Relaxed surfaces of Au21Pt2Ag12Pd (P-3m1)

Miller indices refer to the conventional cell with roughly a = 5.8 Å, c = 21.3 Å. A slab's termination, or an adsorbate's site, needn't be the most stable one. Unless it was free, the lattice is the bulk crystal's, which may come from another functional.

A (0001) slab with CO added as an adsorbate (12 Ag, 21 Au, 1 C, 1 O, 1 Pd and 2 Pt atoms), relaxed in RPBE with the first 28 atoms held:
38
Lattice="5.9041 0 0 -2.9521 5.1131 0 0 0 33.7915" pbc="T T F"
Au 0 3.409 5.915
Au 1.473 0.85 5.958
Au 4.431 0.85 5.958
Au 2.952 3.412 5.958
Pt 0 0 8.409
Au 2.952 0.001 8.413
Au 1.477 2.556 8.413
Au 4.427 2.556 8.413
Ag 0 1.693 10.797
Au 2.952 1.704 10.845
Ag -1.486 4.267 10.797
Ag 1.486 4.267 10.797
Ag 1.469 0.848 13.236
Ag 4.435 0.848 13.236
Au 0 3.409 13.206
Ag 2.952 3.416 13.236
Pd 0 0 15.646
Au 2.952 0 15.646
Au -1.476 2.557 15.646
Au 1.476 2.557 15.646
Ag 0 1.697 18.055
Au 2.952 1.704 18.086
Ag -1.483 4.265 18.055
Ag 1.483 4.265 18.055
Au 0 3.409 20.446
Ag 1.466 0.846 20.494
Ag 4.438 0.846 20.494
Ag 2.952 3.42 20.494
Au 1.445 2.549 22.861
Au 4.404 2.54 22.87
Au -0.018 5.085 22.862
Pt 0.026 0.012 22.977
Au 2.812 1.619 25.27
Au 1.435 4.232 25.259
Au -0.081 1.604 25.45
Au -1.599 4.234 25.45
C -0.747 2.973 26.961
O -0.698 3.002 28.129

A (0001) slab with CO added as an adsorbate (12 Ag, 21 Au, 1 C, 1 O, 1 Pd and 2 Pt atoms), relaxed in RPBE with the first 28 atoms held:
38
Lattice="5.9041 0 0 -2.9521 5.1131 0 0 0 33.7915" pbc="T T F"
Au 0 3.409 5.915
Au 1.473 0.85 5.958
Au 4.431 0.85 5.958
Au 2.952 3.412 5.958
Pt 0 0 8.409
Au 2.952 0.001 8.413
Au 1.477 2.556 8.413
Au 4.427 2.556 8.413
Ag 0 1.693 10.797
Au 2.952 1.704 10.845
Ag -1.486 4.267 10.797
Ag 1.486 4.267 10.797
Ag 1.469 0.848 13.236
Ag 4.435 0.848 13.236
Au 0 3.409 13.206
Ag 2.952 3.416 13.236
Pd 0 0 15.646
Au 2.952 0 15.646
Au -1.476 2.557 15.646
Au 1.476 2.557 15.646
Ag 0 1.697 18.055
Au 2.952 1.704 18.086
Ag -1.483 4.265 18.055
Ag 1.483 4.265 18.055
Au 0 3.409 20.446
Ag 1.466 0.846 20.494
Ag 4.438 0.846 20.494
Ag 2.952 3.42 20.494
Au 1.439 2.579 22.847
Au 2.922 0.014 22.87
Au 4.402 2.576 22.869
Pt -2.916 5.093 22.959
Au -0.13 1.81 25.278
Au 2.829 1.777 25.286
Au 1.321 4.324 25.277
Au -1.711 4.398 25.509
C -1.443 4.238 27.526
O -1.331 4.161 28.665

A (0001) slab with CO added as an adsorbate (12 Ag, 21 Au, 1 C, 1 O, 1 Pd and 2 Pt atoms), relaxed in RPBE with the first 28 atoms held:
38
Lattice="5.9041 0 0 -2.9521 5.1131 0 0 0 33.7915" pbc="T T F"
Au 0 3.409 5.915
Au 1.473 0.85 5.958
Au 4.431 0.85 5.958
Au 2.952 3.412 5.958
Pt 0 0 8.409
Au 2.952 0.001 8.413
Au 1.477 2.556 8.413
Au 4.427 2.556 8.413
Ag 0 1.693 10.797
Au 2.952 1.704 10.845
Ag -1.486 4.267 10.797
Ag 1.486 4.267 10.797
Ag 1.469 0.848 13.236
Ag 4.435 0.848 13.236
Au 0 3.409 13.206
Ag 2.952 3.416 13.236
Pd 0 0 15.646
Au 2.952 0 15.646
Au -1.476 2.557 15.646
Au 1.476 2.557 15.646
Ag 0 1.697 18.055
Au 2.952 1.704 18.086
Ag -1.483 4.265 18.055
Ag 1.483 4.265 18.055
Au 0 3.409 20.446
Ag 1.466 0.846 20.494
Ag 4.438 0.846 20.494
Ag 2.952 3.42 20.494
Au -1.47 2.56 22.855
Au 1.47 2.56 22.855
Au 0 5.106 22.855
Pt 0 0 22.989
Au 2.952 1.704 25.256
Au 0 1.661 25.386
Au -1.513 4.282 25.386
Au 1.513 4.282 25.386
C 0 3.409 26.777
O 0 3.409 27.955

A (0001) slab with CO2H added as an adsorbate (12 Ag, 21 Au, 1 C, 1 H, 2 O, 1 Pd and 2 Pt atoms), relaxed in RPBE with the first 28 atoms held:
40
Lattice="5.9041 0 0 -2.9521 5.1131 0 0 0 33.7915" pbc="T T F"
Au 0 3.409 5.915
Au 1.473 0.85 5.958
Au 4.431 0.85 5.958
Au 2.952 3.412 5.958
Pt 0 0 8.409
Au 2.952 0.001 8.413
Au 1.477 2.556 8.413
Au 4.427 2.556 8.413
Ag 0 1.693 10.797
Au 2.952 1.704 10.845
Ag -1.486 4.267 10.797
Ag 1.486 4.267 10.797
Ag 1.469 0.848 13.236
Ag 4.435 0.848 13.236
Au 0 3.409 13.206
Ag 2.952 3.416 13.236
Pd 0 0 15.646
Au 2.952 0 15.646
Au -1.476 2.557 15.646
Au 1.476 2.557 15.646
Ag 0 1.697 18.055
Au 2.952 1.704 18.086
Ag -1.483 4.265 18.055
Ag 1.483 4.265 18.055
Au 0 3.409 20.446
Ag 1.466 0.846 20.494
Ag 4.438 0.846 20.494
Ag 2.952 3.42 20.494
Pt -0.001 0.006 22.893
Au 2.948 0.016 22.899
Au 1.49 2.545 22.891
Au 4.407 2.547 22.908
Au 0.006 1.71 25.302
Au -1.477 4.274 25.304
Au 1.483 4.265 25.274
Au 2.948 1.734 25.756
C 3.068 1.558 27.876
H 2.087 3.197 28.02
O 3.63 0.618 28.377
O 2.495 2.532 28.608

A (0001) slab (12 Ag, 21 Au, 1 Pd and 2 Pt atoms), relaxed in RPBE with the first 28 atoms held:
36
Lattice="5.9041 0 0 -2.9521 5.1131 0 0 0 33.7915" pbc="T T F"
Au 0 3.409 5.915
Au 1.473 0.85 5.958
Au 4.431 0.85 5.958
Au 2.952 3.412 5.958
Pt 0 0 8.409
Au 2.952 0.001 8.413
Au 1.477 2.556 8.413
Au 4.427 2.556 8.413
Ag 0 1.693 10.797
Au 2.952 1.704 10.845
Ag -1.486 4.267 10.797
Ag 1.486 4.267 10.797
Ag 1.469 0.848 13.236
Ag 4.435 0.848 13.236
Au 0 3.409 13.206
Ag 2.952 3.416 13.236
Pd 0 0 15.646
Au 2.952 0 15.646
Au -1.476 2.557 15.646
Au 1.476 2.557 15.646
Ag 0 1.697 18.055
Au 2.952 1.704 18.086
Ag -1.483 4.265 18.055
Ag 1.483 4.265 18.055
Au 0 3.409 20.446
Ag 1.466 0.846 20.494
Ag 4.438 0.846 20.494
Ag 2.952 3.42 20.494
Au 2.951 0.001 22.879
Pt 5.903 0.001 22.892
Au 1.475 2.557 22.879
Au 4.427 2.557 22.879
Au -0.002 1.705 25.34
Au -1.479 4.263 25.34
Au 1.475 4.263 25.34
Au 2.95 1.706 25.387
